Relaxed surfaces of Y5Al3 (P63/mcm)

Miller indices refer to the conventional cell with roughly a = 8.8 Å, c = 6.5 Å. A slab's termination, or an adsorbate's site, needn't be the most stable one. Unless it was free, the lattice is the bulk crystal's, which may come from another functional.

A (10-10) slab (12 Al and 20 Y atoms, net moment 0.8 μB), relaxed in r2SCAN with the first 12 atoms held:
32
Lattice="6.456 0 0 0 8.8922 0 0 0 28.82" pbc="T T F"
Y 1.614 3.379 11.627
Y 4.842 5.513 11.627
Al 1.614 0.885 13.478
Y 4.842 2.279 13.483
Y 1.614 6.613 13.483
Al 4.842 8.007 13.478
Y 1.614 3.368 15.337
Y 4.842 5.524 15.337
Y 0 0 16.031
Y 3.228 0 16.031
Al 4.842 2.658 16.577
Al 1.614 6.234 16.577
Y 4.842 1.159 7.902
Y 1.614 7.733 7.902
Y 0 4.446 8.52
Y 3.228 4.446 8.52
Al 1.614 1.752 8.737
Al 4.842 7.141 8.737
Al 4.842 2.694 10.468
Al 1.614 6.198 10.468
Y 0 0 10.867
Y 3.228 0 10.867
Al 1.614 1.772 18.146
Al 4.842 7.121 18.146
Y 0 4.446 18.641
Y 3.228 4.446 18.641
Y 4.842 1.08 19.243
Y 1.614 7.812 19.243
Y 1.614 2.373 21.088
Al 4.842 3.424 21.104
Al 1.614 5.468 21.104
Y 4.842 6.52 21.088

A (11-22) slab (24 Al and 40 Y atoms, net moment 5 μB), relaxed in r2SCAN with the first 32 atoms held:
64
Lattice="10.9887 0 0 0 15.3708 0 0 0 24.7087" pbc="T T F"
Al 10.561 0.004 10.262
Y 5.214 1.854 10.369
Y 5.223 13.515 10.376
Al 0.306 4.592 10.794
Al 0.303 10.781 10.793
Y 8.897 2.559 11.048
Y 3.403 5.127 11.048
Y 0.61 7.688 11.015
Y 3.403 10.236 11.048
Y 8.897 12.821 11.048
Y 6.195 7.688 11.081
Al 6.5 4.592 11.302
Al 6.502 10.781 11.304
Y 1.591 1.854 11.728
Y 1.582 13.515 11.721
Al 7.233 0.004 11.834
Al 3.171 7.682 12.874
Y 8.812 5.831 12.981
Y 8.821 9.541 12.988
Al 3.903 3.094 13.406
Al 3.901 12.275 13.405
Y 4.208 15.368 13.627
Y 7.001 2.559 13.66
Y 1.506 5.127 13.66
Y 1.506 10.236 13.66
Y 7.001 12.821 13.66
Y 9.793 15.368 13.694
Al 10.098 3.094 13.914
Al 10.1 12.275 13.916
Y 5.189 5.831 14.34
Y 5.18 9.541 14.333
Al 10.83 7.682 14.447
Y 1.429 5.796 8.121
Al 6.405 7.686 8.127
Y 1.419 9.57 8.117
Y 5.201 4.924 8.261
Y 5.203 10.448 8.268
Y 10.73 2.599 8.41
Y 10.724 12.76 8.387
Al 7.545 3.086 8.498
Al 7.544 12.296 8.5
Y 7.801 0.003 8.734
Y 2.469 15.365 8.799
Al 2.674 3.1 8.887
Al 3.748 7.683 8.947
Al 2.666 12.268 8.9
Y 8.828 5.829 9.211
Y 8.829 9.553 9.21
Y 1.575 1.856 15.498
Y 1.574 13.503 15.498
Al 6.656 0.003 15.762
Al 7.73 4.585 15.822
Al 7.737 10.788 15.808
Y 7.935 7.691 15.91
Y 2.603 7.682 15.975
Al 2.859 4.599 16.21
Al 2.859 10.76 16.209
Y 10.662 5.087 16.299
Y 10.668 10.296 16.322
Y 5.202 2.762 16.448
Y 5.2 12.608 16.44
Al 3.998 -0.001 16.581
Y 8.974 1.89 16.587
Y 8.984 13.486 16.591

A (10-12) slab (24 Al and 40 Y atoms, net moment 4.6 μB), relaxed in r2SCAN with the first 28 atoms held:
64
Lattice="8.8922 0 0 0 16.6716 0 0 0 26.6263" pbc="T T F"
Y 3.379 2.251 11.107
Y 1.078 10.585 11.106
Y 0 6.937 11.325
Y 4.446 15.281 11.328
Al 0.885 3.957 11.824
Y 6.613 3.963 11.826
Al 3.561 12.3 11.826
Y 6.725 12.294 11.824
Y 0 0.976 12.322
Y 4.446 9.32 12.326
Y 3.368 5.672 12.544
Y 1.067 14.006 12.543
Al 6.234 6.815 13.024
Al 7.102 15.149 13.023
Al 1.788 8.192 13.602
Al 2.656 16.53 13.603
Y 5.513 1.001 14.083
Y 7.814 9.335 14.083
Y 0 5.687 14.301
Y 4.446 14.031 14.304
Y 2.279 2.713 14.802
Al 8.007 2.707 14.8
Y 2.167 11.044 14.8
Al 5.331 11.05 14.803
Y 4.446 8.07 15.302
Y 0 16.398 15.298
Y 5.524 4.422 15.52
Y 7.825 12.756 15.519
Al 2.723 1.939 8.186
Y 8.615 8.076 8.201
Al 1.716 10.26 8.173
Y 4.724 16.442 8.21
Y 5.402 3.404 8.449
Y 7.941 11.753 8.485
Al 7.902 5.166 9.007
Al 5.425 13.507 9.015
Y 2.141 5.039 9.097
Y 2.299 13.388 9.09
Y 8.758 2.243 9.181
Y 4.562 10.586 9.191
Al 2.564 8.125 9.725
Al 1.876 16.462 9.733
Y 5.468 6.869 9.835
Y 7.871 15.204 9.84
Al 6.256 1.133 10.539
Al 7.084 9.465 10.522
Al 2.638 5.542 16.104
Al 1.81 13.874 16.087
Y 1.022 8.138 16.791
Y 3.425 16.475 16.786
Al 7.01 6.882 16.901
Al 6.322 15.217 16.893
Y 0.116 4.421 17.436
Y 4.312 12.764 17.445
Y 6.745 1.619 17.536
Y 6.587 9.968 17.53
Al 0.979 1.501 17.611
Al 3.456 9.842 17.62
Y 3.494 3.254 18.141
Y 0.956 11.603 18.177
Y 4.169 6.931 18.425
Al 7.169 13.068 18.44
Y 0.278 15.237 18.416
Al 6.162 4.747 18.453

A (22-41) slab (60 Al and 100 Y atoms, net moment 9 μB), relaxed in r2SCAN with the first 60 atoms held:
160
Lattice="15.3708 0 0 0 27.312 0 0 0 25.8096" pbc="T T F"
Al 0.004 5.895 11.114
Al 7.682 19.551 11.114
Y 15.368 2.389 11.382
Y 5.831 12.634 11.371
Y 9.541 12.638 11.36
Y 7.688 16.045 11.382
Y 1.854 26.29 11.371
Y 13.515 26.294 11.36
Al 3.094 2.266 11.737
Al 12.275 2.265 11.74
Al 4.592 15.922 11.737
Al 10.781 15.921 11.74
Y 2.559 10.761 11.854
Y 12.821 10.761 11.854
Y 5.127 24.417 11.854
Y 10.236 24.417 11.854
Al 4.592 5.6 11.97
Al 10.781 5.601 11.968
Al 3.094 19.256 11.97
Al 12.275 19.257 11.968
Y 7.688 5.477 12.326
Y 5.831 8.888 12.337
Y 9.541 8.884 12.348
Y 15.368 19.133 12.326
Y 1.854 22.544 12.337
Y 13.515 22.54 12.348
Al 7.682 1.971 12.594
Al 0.004 15.627 12.594
Y 5.127 0.157 12.905
Y 10.236 0.157 12.905
Y 2.559 13.813 12.905
Y 12.821 13.813 12.905
Al 0.004 11.999 13.216
Al 7.682 25.655 13.216
Y 1.854 5.083 13.472
Y 13.515 5.086 13.462
Y 15.368 8.493 13.484
Y 5.831 18.739 13.472
Y 9.541 18.742 13.462
Y 7.688 22.149 13.484
Al 3.094 8.37 13.839
Al 12.275 8.369 13.842
Al 4.592 22.026 13.839
Al 10.781 22.025 13.842
Y 5.127 3.209 13.956
Y 10.236 3.209 13.956
Y 2.559 16.865 13.956
Y 12.821 16.865 13.956
Al 4.592 11.704 14.072
Al 10.781 11.705 14.07
Al 3.094 25.36 14.072
Al 12.275 25.361 14.07
Y 1.854 1.336 14.439
Y 13.515 1.332 14.45
Y 7.688 11.582 14.428
Y 5.831 14.992 14.439
Y 9.541 14.988 14.45
Y 15.368 25.238 14.428
Al 7.682 8.075 14.695
Al 0.004 21.731 14.695
Y 2.531 25.548 7.964
Y 12.844 25.551 7.966
Al 3.182 7.888 8.225
Al 12.181 7.885 8.215
Al 4.542 21.39 8.151
Al 10.826 21.403 8.15
Y 7.682 20.907 8.333
Y 5.835 24.163 8.348
Y 0 7.329 8.385
Y 1.937 10.674 8.351
Y 13.432 10.667 8.351
Y 9.524 24.172 8.354
Al 7.678 17.534 8.736
Al 0.005 4.012 8.808
Y 2.253 1.581 8.908
Y 13.135 1.583 8.919
Y 5.309 15.171 8.874
Y 10.051 15.165 8.874
Al 0.004 26.81 8.95
Al 7.68 13.37 9.173
Y 5.859 6.847 9.431
Y 9.512 6.848 9.441
Y 7.688 10.12 9.413
Y 1.823 20.335 9.392
Y 13.541 20.355 9.413
Y 15.366 23.549 9.49
Al 3.108 23.17 9.622
Al 12.258 23.18 9.634
Y 2.776 4.845 9.651
Y 12.61 4.845 9.661
Al 4.58 9.688 9.664
Al 10.794 9.693 9.666
Y 4.951 18.428 9.675
Y 10.405 18.426 9.687
Al 10.779 26.938 9.744
Al 4.595 26.936 9.752
Al 3.019 13.266 9.886
Al 12.347 13.259 9.889
Y 5.722 2.808 10.325
Y 9.642 2.807 10.318
Y 15.368 13.058 10.313
Y 1.929 16.471 10.326
Y 13.443 16.482 10.321
Y 7.688 26.737 10.327
Al 0.004 9.752 10.472
Al 7.68 23.318 10.525
Y 5.24 21.328 11.035
Y 10.123 21.332 11.036
Y 2.417 7.689 11.071
Y 12.955 7.695 11.066
Y 5.269 6.281 14.738
Y 10.101 6.275 14.743
Y 2.445 19.954 14.774
Y 12.933 19.95 14.774
Al 7.681 4.218 15.337
Al 0.005 17.964 15.284
Y 7.688 0.912 15.497
Y 1.964 11.162 15.485
Y 13.414 11.163 15.492
Y 15.368 14.545 15.483
Y 5.756 24.811 15.484
Y 9.613 24.8 15.488
Al 4.666 0.704 15.924
Al 10.709 0.711 15.921
Al 3.106 4.282 16.146
Al 12.263 4.277 16.144
Y 10.447 9.125 16.148
Al 3.09 14.346 16.058
Al 12.277 14.344 16.066
Y 2.734 22.854 16.134
Y 12.651 22.856 16.123
Y 4.91 9.125 16.158
Al 4.577 18.113 16.187
Al 10.799 18.102 16.175
Y 7.69 17.733 16.32
Y 15.368 3.851 16.397
Y 1.826 7.123 16.378
Y 13.544 7.122 16.368
Y 5.862 20.947 16.417
Y 9.516 20.928 16.397
Al 0.006 0.6 16.636
Y 5.432 12.389 16.902
Y 9.922 12.387 16.891
Al 7.681 14.472 16.86
Y 2.376 26.111 16.936
Y 13.005 26.117 16.936
Al 7.68 9.958 17.001
Al 0.008 23.748 17.074
Y 7.685 6.642 17.425
Y 5.749 3.296 17.458
Y 9.624 3.303 17.459
Y 1.851 17.119 17.462
Y 13.532 17.11 17.456
Y 0.003 20.375 17.476
Al 4.504 6.082 17.584
Al 10.875 6.085 17.595
Al 3.144 19.892 17.659
Al 12.231 19.879 17.66
Y 5.155 15.734 17.846
Y 10.212 15.731 17.844

A (21-32) slab (36 Al and 60 Y atoms, net moment 2.5 μB), relaxed in r2SCAN with the first 36 atoms held:
96
Lattice="10.9887 0 0 -3.4027 18.5858 0 0 0 28.6811" pbc="T T F"
Al 6.502 2.899 11.971
Y 2.598 8.286 12.205
Y 8.001 8.323 12.15
Al 4.099 13.715 12.39
Y 8.821 0.926 12.666
Y 5.223 5.681 12.74
Al -0.696 13.43 12.81
Al 7.428 17.154 12.827
Y 8.897 4.729 12.906
Y 7.196 14.015 12.901
Y 1.506 1.123 13.613
Y -0.195 10.423 13.617
Al -0.427 7.283 13.691
Al 7.696 11.008 13.708
Y 5.18 0.17 13.779
Y 1.582 4.925 13.852
Al 2.902 10.722 14.128
Y 4.403 16.151 14.313
Y -1 16.114 14.368
Al 3.901 2.953 14.548
Y 5.214 8.753 14.82
Y 1.616 13.511 14.895
Al 10.1 2.665 14.97
Al 7.233 6.399 14.991
Y 7.001 3.26 15.066
Y 5.299 12.546 15.061
Y 8.897 8.954 15.778
Al 6.964 15.101 15.847
Y 7.196 18.24 15.773
Al 7.499 0.249 15.868
Y 1.591 7.99 15.943
Y -2.007 12.747 16.019
Al -0.694 18.548 16.291
Y 9.793 5.349 16.526
Y 4.208 5.386 16.471
Al 0.306 10.778 16.71
Y 0.576 11.24 8.126
Al 9.899 5.639 8.229
Y 1.53 7.664 8.387
Y 0.021 17.073 8.432
Y 9.027 8.602 8.652
Y 1.345 3.714 8.813
Al 2.703 15.934 8.925
Al 3.417 1.394 8.986
Y 3.719 13.143 9.141
Al 0.672 14.129 9.233
Y 5.453 4.025 9.33
Al 2.988 10.075 9.542
Y 8.912 3.049 9.623
Y 5.261 7.891 9.776
Al 7.82 6.024 10.004
Y 0.592 0.406 10.108
Y 6.1 0.377 10.136
Al 6.513 13.539 10.095
Al 3.087 5.751 10.38
Al 0.216 9.448 10.542
Y -2.065 11.661 10.611
Y -1.831 15.44 10.732
Y 5.275 16.292 10.724
Y 0.015 6.25 10.911
Al -0.132 18.186 11.325
Y 1.663 12.084 11.465
Y 3.399 2.821 11.586
Al 0.188 3.059 11.611
Y 5.325 10.925 11.68
Y 1.77 15.753 11.806
Y 1.633 16.509 16.871
Y 1.473 2.751 16.998
Al 6.615 10.615 17.069
Y 3.405 10.858 17.093
Y 5.137 1.593 17.212
Al 3.532 14.074 17.348
Y 6.785 7.422 17.764
Y 5.231 16.813 17.939
Y -1.872 15.969 17.954
Y 8.859 1.995 18.08
Al 6.588 4.23 18.139
Al 3.723 7.922 18.3
Y 0.708 13.299 18.547
Al 0.285 0.135 18.578
Y 6.21 13.268 18.568
Al -1.012 7.653 18.67
Y 1.546 5.785 18.899
Al 3.818 3.605 19.138
Y 8.882 10.63 19.055
Y 1.351 9.648 19.349
Al 2.734 18.138 19.437
Y 3.078 0.539 19.532
Al 3.386 12.28 19.697
Al 0.699 16.339 19.754
Y 5.46 9.962 19.867
Y 8.776 5.082 20.027
Y 3.379 15.189 20.242
Y 5.29 6.012 20.297
Al 7.896 8.034 20.444
Y 6.214 2.432 20.557

A (21-31) slab (48 Al and 80 Y atoms, net moment 8.1 μB), relaxed in r2SCAN with the first 56 atoms held:
128
Lattice="16.6716 0 0 -7.5002 19.9483 0 0 0 25.1076" pbc="T T F"
Y 2.251 7.175 10.615
Y 6.835 17.154 10.605
Y 10.57 5.126 10.787
Y -1.524 15.098 10.785
Al 12.3 7.738 11.099
Al -0.142 9.732 11.08
Al 0.207 17.71 11.098
Al 4.442 19.704 11.082
Y 6.463 1.049 11.177
Y 3.501 3.56 11.199
Y 5.672 8.466 11.246
Y 11.044 11.022 11.176
Y 8.085 13.529 11.209
Y 14.794 0.997 11.277
Y 2.713 10.973 11.278
Y -6.416 18.435 11.256
Al 9.315 2.29 11.372
Al 13.55 4.285 11.357
Al -2.773 12.263 11.374
Al 1.457 14.257 11.355
Y -1.391 6.897 11.669
Y 3.187 16.869 11.667
Y 6.922 4.841 11.849
Y -5.165 14.82 11.839
Al 0.977 1.903 12.148
Y 9.32 7.79 12.114
Y -2.774 17.762 12.112
Al 5.565 11.877 12.151
Al 1.108 5.472 12.959
Y -2.641 9.562 12.996
Al 5.692 15.446 12.957
Y 1.937 19.533 12.994
Y 11.836 2.534 13.258
Y -0.249 12.503 13.269
Y 3.477 0.477 13.439
Y 8.07 10.455 13.44
Al 9.442 5.084 13.735
Al -2.642 15.061 13.734
Al 5.207 3.09 13.751
Y 3.963 6.377 13.83
Al 9.8 13.066 13.752
Y 8.544 16.35 13.83
Y -1.415 3.815 13.909
Y 12.294 6.326 13.93
Y 1.001 8.888 13.852
Y 3.172 13.794 13.899
Y 0.213 16.301 13.931
Y 5.585 18.857 13.862
Al 6.815 7.619 14.025
Al 11.05 9.613 14.01
Al -5.273 17.591 14.027
Al -1.043 19.585 14.009
Y 8.187 2.248 14.321
Y -3.891 12.226 14.322
Y 16.506 0.2 14.492
Y 4.422 10.169 14.502
Al 10.276 5.392 7.917
Y 7.101 8.777 7.905
Al -1.815 15.324 7.908
Y -4.979 18.766 7.91
Y 4.582 2.063 8.131
Y 9.214 12.016 8.17
Y 1.338 9.817 8.335
Y 5.923 19.791 8.328
Al 2.437 4.267 8.531
Al 7.033 14.204 8.53
Y 13.408 5.902 8.68
Y 10.507 8.402 8.711
Al 4.171 8.744 8.676
Y -4.067 13.237 8.735
Y 1.318 15.872 8.687
Y -1.59 18.324 8.72
Al 8.759 18.728 8.68
Y 8.025 3.306 8.753
Y 5.128 5.677 8.815
Y 9.717 15.653 8.806
Al 14.482 2.859 8.912
Al -0.44 7.409 8.938
Al 2.392 12.832 8.915
Al 4.152 17.378 8.94
Y 0.859 1.539 8.992
Y 5.43 11.503 8.995
Y -2.686 9.584 9.236
Y 1.923 19.556 9.249
Y 11.557 2.482 9.328
Y -0.535 12.452 9.332
Al 8.123 6.369 9.398
Al -3.965 16.335 9.385
Al 3.543 0.313 10.331
Y 0.011 4.393 10.337
Al 8.119 10.279 10.332
Y 4.597 14.369 10.331
Y 2.074 2.981 14.771
Al -1.458 7.062 14.777
Y 6.66 12.955 14.777
Al 3.138 17.044 14.776
Al 10.634 1.006 15.71
Al -1.45 10.988 15.722
Y 7.2 4.893 15.78
Y -4.879 14.871 15.776
Y 9.334 7.767 15.859
Y -2.729 17.739 15.871
Y 1.226 5.836 16.116
Y 5.827 15.82 16.112
Al 4.276 4.516 16.196
Al 7.105 9.945 16.168
Al 8.865 14.491 16.193
Al -4.974 19.914 16.169
Y 13.629 1.698 16.293
Y 1.541 11.67 16.302
Y 5.349 1.473 16.427
Y 10.733 4.068 16.355
Al 2.498 8.596 16.427
Y 12.847 8.999 16.387
Y 9.939 11.452 16.42
Y -1.348 14.087 16.373
Al 7.086 18.579 16.432
Y 0.75 18.921 16.397
Al -0.352 3.108 16.577
Al 4.224 13.119 16.577
Y 5.334 7.533 16.78
Y 9.919 17.507 16.773
Y 2.043 15.307 16.938
Y 14.175 5.312 16.977
Al 8.481 1.983 17.191
Y -0.436 8.557 17.198
Al -3.6 11.999 17.199
Y 4.156 18.546 17.203

A (11-21) slab (36 Al and 60 Y atoms, net moment 5.7 μB), relaxed in r2SCAN with the first 32 atoms held:
96
Lattice="15.3708 0 0 0 15.6777 0 0 0 25.3602" pbc="T T F"
Y 7.688 2.969 11.312
Y 15.368 10.807 11.312
Al 4.592 2.755 11.622
Al 10.781 2.754 11.624
Al 3.094 10.594 11.622
Al 12.275 10.593 11.624
Al 7.682 6.418 11.994
Al 0.004 14.257 11.994
Y 2.559 0.41 12.181
Y 12.821 0.41 12.181
Y 5.127 8.249 12.181
Y 10.236 8.249 12.181
Al 0.004 2.242 12.367
Al 7.682 10.08 12.367
Al 3.094 5.904 12.74
Al 12.275 5.906 12.738
Al 4.592 13.743 12.74
Al 10.781 13.745 12.738
Y 15.368 5.691 13.05
Y 7.688 13.53 13.05
Y 5.831 1.134 13.975
Y 9.541 1.128 13.984
Y 2.559 3.069 14.012
Y 12.821 3.069 14.012
Y 5.831 5.003 14.048
Y 9.541 5.01 14.039
Y 1.854 8.973 13.975
Y 13.515 8.967 13.984
Y 5.127 10.908 14.012
Y 10.236 10.908 14.012
Y 1.854 12.842 14.048
Y 13.515 12.848 14.039
Y 15.368 6.094 8.053
Y 7.688 13.933 8.053
Al 7.688 1.322 8.482
Y 4.875 2.66 8.494
Y 10.5 2.662 8.49
Al 7.687 3.935 8.506
Al 3.182 5.934 8.454
Al 12.188 5.93 8.453
Al 15.368 9.161 8.482
Y 2.81 10.499 8.494
Y 12.556 10.501 8.49
Al 15.369 11.774 8.506
Al 4.503 13.773 8.454
Al 10.868 13.768 8.453
Al 3.039 0.31 9.112
Al 12.332 0.31 9.115
Al 4.646 8.148 9.112
Al 10.724 8.149 9.115
Y 0.001 0.585 9.613
Y 7.685 8.424 9.613
Y 5.426 5.415 10.338
Y 9.948 5.417 10.34
Y 2.259 13.254 10.338
Y 13.108 13.255 10.34
Y 1.911 3.872 10.377
Y 13.462 3.864 10.379
Y 5.774 11.711 10.377
Y 9.594 11.703 10.379
Y 1.82 7.661 10.536
Y 13.547 7.664 10.537
Y 5.866 15.5 10.536
Y 9.509 15.503 10.537
Y 0.002 0.294 14.881
Y 7.683 8.133 14.881
Al 3.097 0.089 15.246
Al 12.271 0.088 15.243
Al 4.588 7.928 15.246
Al 10.785 7.926 15.243
Al 0.004 3.621 15.482
Al 7.681 11.46 15.482
Y 2.348 5.778 15.819
Y 13.024 5.777 15.821
Y 5.337 13.617 15.819
Y 10.032 13.616 15.821
Al 7.683 0.017 16.199
Al 0.002 7.856 16.199
Y 7.683 3.234 16.529
Al 4.535 3.569 16.457
Al 10.832 3.574 16.456
Y 0.003 11.073 16.529
Al 3.15 11.408 16.457
Al 12.225 11.413 16.456
Y 1.864 2.138 17.328
Y 13.498 2.141 17.321
Y 5.821 9.976 17.328
Y 9.558 9.98 17.321
Y 5.825 6.279 17.437
Y 9.524 6.29 17.417
Y 1.86 14.117 17.437
Y 13.532 14.129 17.417
Y 5.027 0.82 17.503
Y 10.341 0.82 17.506
Y 2.658 8.659 17.503
Y 12.715 8.659 17.506

A (10-11) slab (36 Al and 60 Y atoms), relaxed in r2SCAN with the first 40 atoms held:
96
Lattice="10.9887 0 0 3.793 16.2344 0 0 0 30.2319" pbc="T T F"
Al 6.964 5.004 11.897
Al 3.366 13.128 11.9
Y 1.625 6.728 12.603
Y 9.007 14.846 12.596
Y 8.982 2.781 12.689
Y 5.375 10.898 12.682
Al 3.635 4.498 13.386
Al 11.026 12.622 13.388
Y 5.299 7.169 13.463
Y 12.69 15.295 13.466
Al 0.306 1.067 13.88
Y 8.973 6.295 13.877
Al 7.694 9.182 13.878
Y 5.384 14.409 13.883
Y 3.403 1.491 14.293
Y 10.794 9.617 14.295
Al 6.5 0.903 14.361
Al 2.904 9.018 14.362
Y 6.195 3.906 15.148
Y 11.599 3.927 15.085
Y 8.001 12.04 15.084
Y 13.586 12.018 15.147
Y 3.403 6.329 15.937
Al 11.292 6.928 15.87
Y 10.794 14.454 15.939
Al 7.696 15.042 15.871
Y 8.812 1.536 16.349
Al 6.502 6.763 16.354
Y 5.223 9.65 16.355
Al 13.891 14.879 16.352
Y 1.506 0.651 16.766
Al 3.171 3.323 16.844
Y 8.897 8.776 16.768
Al 10.561 11.447 16.846
Y 8.821 5.047 17.549
Y 5.214 13.165 17.543
Y 5.189 1.099 17.636
Y 12.571 9.217 17.629
Al 10.83 2.817 18.332
Al 7.233 10.941 18.335
Y 5.233 8.04 8.077
Y 12.625 16.158 8.076
Y 1.618 0.571 8.508
Y 9.01 8.688 8.51
Y 7.095 2.989 9.079
Al 7.18 6.002 9.064
Y 12.765 7.824 9.091
Y 3.497 11.106 9.08
Al 3.581 14.12 9.064
Y 9.17 15.943 9.089
Al 3.899 2.373 9.337
Al 11.289 10.491 9.34
Al 10.035 2.279 9.597
Al 6.438 10.397 9.594
Y 4.28 5.399 10.222
Y 11.67 13.518 10.224
Y 9.944 5.462 10.276
Y 6.345 13.579 10.275
Al 7.817 0.502 10.819
Al 4.215 8.616 10.82
Al 3.084 0.352 11.178
Y 7.413 8.049 11.185
Al 10.475 8.468 11.183
Y 3.818 16.165 11.187
Y 1.589 3.151 11.412
Y 8.979 11.269 11.414
Y 5.463 2.347 11.906
Y 12.853 10.466 11.908
Y 1.343 5.479 18.324
Y 8.733 13.599 18.326
Y 5.217 4.677 18.818
Y 12.607 12.794 18.82
Al 3.721 7.477 19.049
Y 6.784 7.897 19.047
Y 14.171 16.015 19.045
Al 11.112 15.594 19.054
Al 9.981 7.329 19.412
Al 6.379 15.444 19.412
Y 2.526 2.427 20.008
Y 7.851 2.366 19.957
Y 4.252 10.484 19.956
Y 9.916 10.546 20.01
Al 7.759 5.548 20.638
Al 4.161 13.666 20.635
Al 2.907 5.455 20.892
Al 10.297 13.572 20.895
Y 5.026 0.003 21.143
Y 12.42 8.121 21.141
Al 10.615 1.826 21.168
Y 10.699 4.84 21.152
Al 7.017 9.943 21.168
Y 7.101 12.956 21.153
Y 5.186 7.258 21.722
Y 12.579 15.374 21.724
Y 8.963 7.905 22.155
Y 5.364 16.022 22.155

A (10-11) slab (36 Al and 60 Y atoms, net moment 4 μB), relaxed in r2SCAN with the first 40 atoms held:
96
Lattice="10.9887 0 0 3.793 16.2344 0 0 0 30.2033" pbc="T T F"
Al 6.5 0.903 11.874
Al 2.904 9.018 11.874
Y 11.599 3.927 12.598
Y 8.001 12.04 12.596
Y 6.195 3.906 12.661
Y 13.586 12.018 12.659
Y 3.403 6.329 13.449
Al 11.292 6.928 13.383
Al 7.696 15.042 13.383
Y 10.794 14.454 13.452
Y 8.812 1.536 13.862
Al 6.502 6.763 13.867
Y 5.223 9.65 13.868
Al 13.891 14.879 13.865
Y 1.506 0.651 14.278
Y 8.897 8.776 14.281
Al 3.171 3.323 14.356
Al 10.561 11.447 14.359
Y 5.189 1.099 15.148
Y 8.821 5.047 15.062
Y 12.571 9.217 15.141
Y 5.214 13.165 15.055
Al 10.83 2.817 15.845
Al 7.233 10.941 15.847
Y 1.506 5.488 15.922
Y 8.897 13.614 15.925
Y 5.18 4.614 16.336
Al 3.901 7.501 16.337
Y 12.58 12.728 16.342
Al 11.294 15.62 16.339
Al 10.1 7.337 16.821
Y 7.001 7.936 16.754
Al 6.5 15.457 16.82
Y 14.391 16.045 16.751
Y 7.806 2.246 17.544
Y 4.208 10.359 17.543
Y 2.402 2.225 17.607
Y 9.793 10.337 17.605
Al 7.499 5.247 18.329
Al 3.903 13.361 18.33
Y 4.013 5.717 8.065
Y 11.385 13.832 8.053
Y 7.013 8.089 8.496
Y 14.408 16.188 8.496
Al 7.376 0.402 9.06
Y 5.089 2.368 9.055
Y 1.47 3.275 9.077
Al 3.784 8.515 9.06
Y 12.489 10.484 9.065
Y 8.888 11.416 9.076
Al 2.495 0.406 9.335
Al 9.884 8.535 9.333
Al 6.556 5.021 9.571
Al 13.94 13.136 9.573
Y 12.375 6.778 10.203
Y 8.78 14.887 10.207
Y 8.851 2.813 10.265
Y 5.257 10.928 10.266
Al 3.726 4.571 10.803
Al 11.125 12.693 10.798
Al 0.45 1.177 11.182
Y 5.47 7.315 11.17
Al 7.842 9.293 11.177
Y 12.86 15.433 11.17
Y 8.912 6.3 11.404
Y 5.314 14.419 11.405
Y 3.528 1.596 11.892
Y 10.921 9.712 11.896
Y 10.471 4.553 18.307
Y 6.876 12.669 18.311
Y 12.479 7.964 18.799
Y 8.882 16.08 18.798
Al 2.561 4.972 19.026
Y 4.933 6.95 19.033
Al 9.953 13.087 19.021
Y 12.325 15.066 19.033
Al 10.267 1.571 19.406
Al 6.677 9.693 19.4
Y 5.146 3.337 19.938
Y 12.54 11.452 19.938
Y 9.017 7.486 20
Y 5.416 15.611 19.996
Al 7.452 1.128 20.631
Al 3.847 9.244 20.632
Al 11.508 5.73 20.87
Al 7.908 13.858 20.868
Y 1.515 2.848 21.127
Y 8.903 3.78 21.139
Al 6.619 5.75 21.143
Y 8.934 10.99 21.126
Y 5.314 11.896 21.148
Al 14.016 13.863 21.144
Y 3.39 6.175 21.707
Y 10.776 14.311 21.707
Y 10.007 0.433 22.15
Y 6.39 8.548 22.139
